Relaxed structures: Im-3m Cs(110) on I41md NbAs(001)

4 cells of Cs(110) on 9 of NbAs(001), with [1-11] along [010]; the film is strained by +3.0% and −2.9% in the plane and +0.2% along its normal. The learned potential PET-MAD placed the film on the substrate, for up to three pairs of terminations. DFT then relaxed up to 6 Å on each side of the interface, with the rest of the substrate held and the rest of the film rigid, and the same atoms of each slab alone.

The interface (As36Cs12Nb36), relaxed in r2SCAN+rVV10:
84
Lattice="-10.3606 0 0 -3.4535 -10.3606 0 0 0 34.56" pbc="T T F"
As -12.09 -8.641 6.612
As -8.636 -8.641 6.612
As -5.183 -8.641 6.612
As -8.636 -5.187 6.612
As -5.183 -5.187 6.612
As -1.729 -5.187 6.612
As -8.636 -1.734 6.612
As -5.183 -1.734 6.612
As -1.729 -1.734 6.612
Nb -10.36 -6.913 7.536
Nb -6.907 -6.913 7.536
Nb -3.453 -6.913 7.536
Nb -10.36 -3.46 7.536
Nb -6.907 -3.46 7.536
Nb -3.453 -3.46 7.536
Nb -10.36 -0.006 7.536
Nb -6.907 -0.006 7.536
Nb -3.453 -0.006 7.536
As -10.36 -8.641 9.535
As -6.906 -8.641 9.535
As -3.453 -8.641 9.535
As -10.36 -5.187 9.535
As -6.906 -5.187 9.535
As -3.453 -5.187 9.535
As -10.36 -1.734 9.535
As -6.906 -1.734 9.535
As -3.453 -1.734 9.535
Nb -12.086 -6.912 10.508
Nb -8.633 -6.912 10.508
Nb -5.179 -6.912 10.508
Nb -8.633 -3.459 10.508
Nb -5.179 -3.459 10.508
Nb -1.725 -3.459 10.508
Nb -8.633 -0.005 10.508
Nb -5.179 -0.005 10.508
Nb -1.725 -0.005 10.508
As -10.366 -6.908 12.474
As -6.905 -6.897 12.452
As -3.445 -6.914 12.477
As -10.36 -3.46 12.479
As -3.446 -3.473 12.475
As -6.912 -3.445 12.474
As -10.353 -0.009 12.472
As -6.912 -0.002 12.476
As -3.454 -0.021 12.452
Nb -8.62 -8.634 13.412
Nb -5.191 -8.644 13.41
Nb -8.63 -5.172 13.441
Nb -5.183 -5.175 13.437
Nb -5.176 -1.742 13.436
Nb -1.727 -1.749 13.44
Nb -12.087 -8.639 13.476
Nb -12.083 -5.196 13.492
Nb -8.637 -1.721 13.485
As -8.61 -10.349 15.372
As -8.561 -6.896 15.385
As -5.207 -6.931 15.371
As -5.178 -3.457 15.44
As -1.798 -0.023 15.377
As -12.04 -10.32 15.534
As -12.131 -6.959 15.543
As -8.534 -3.452 15.525
As -1.829 -3.467 15.537
Nb -10.355 -5.184 16.027
Nb -10.363 -1.734 16.02
Nb -3.555 -8.683 16.194
Nb -10.257 -8.599 16.206
Nb -6.904 -8.643 16.232
Nb -6.844 -5.216 16.323
Nb -3.546 -5.229 16.3
Nb -6.823 -1.693 16.295
Nb -3.515 -1.692 16.331
Cs -10.457 -3.432 19.188
Cs -12.185 -8.585 19.358
Cs -5.266 -3.475 19.598
Cs -7.064 -8.637 19.65
Cs -9.164 -6.257 23.719
Cs -3.984 -6.257 23.719
Cs -7.437 -1.077 23.719
Cs -2.257 -1.077 23.719
Cs -12.616 -8.848 28.077
Cs -7.436 -8.848 28.077
Cs -10.889 -3.668 28.077
Cs -5.709 -3.668 28.077

The strained slab of Im-3m Cs(110) alone (Cs12), relaxed in r2SCAN+rVV10:
12
Lattice="-10.3606 0 0 -3.4535 -10.3606 0 0 0 22.4" pbc="T T F"
Cs -12.855 -8.995 6.833
Cs -7.668 -8.982 6.823
Cs -11.155 -3.796 6.836
Cs -5.981 -3.812 6.829
Cs -9.455 -6.42 11.219
Cs -4.274 -6.42 11.219
Cs -7.728 -1.24 11.219
Cs -2.547 -1.24 11.219
Cs -12.907 -9.012 15.577
Cs -7.726 -9.012 15.577
Cs -11.18 -3.831 15.577
Cs -6 -3.831 15.577
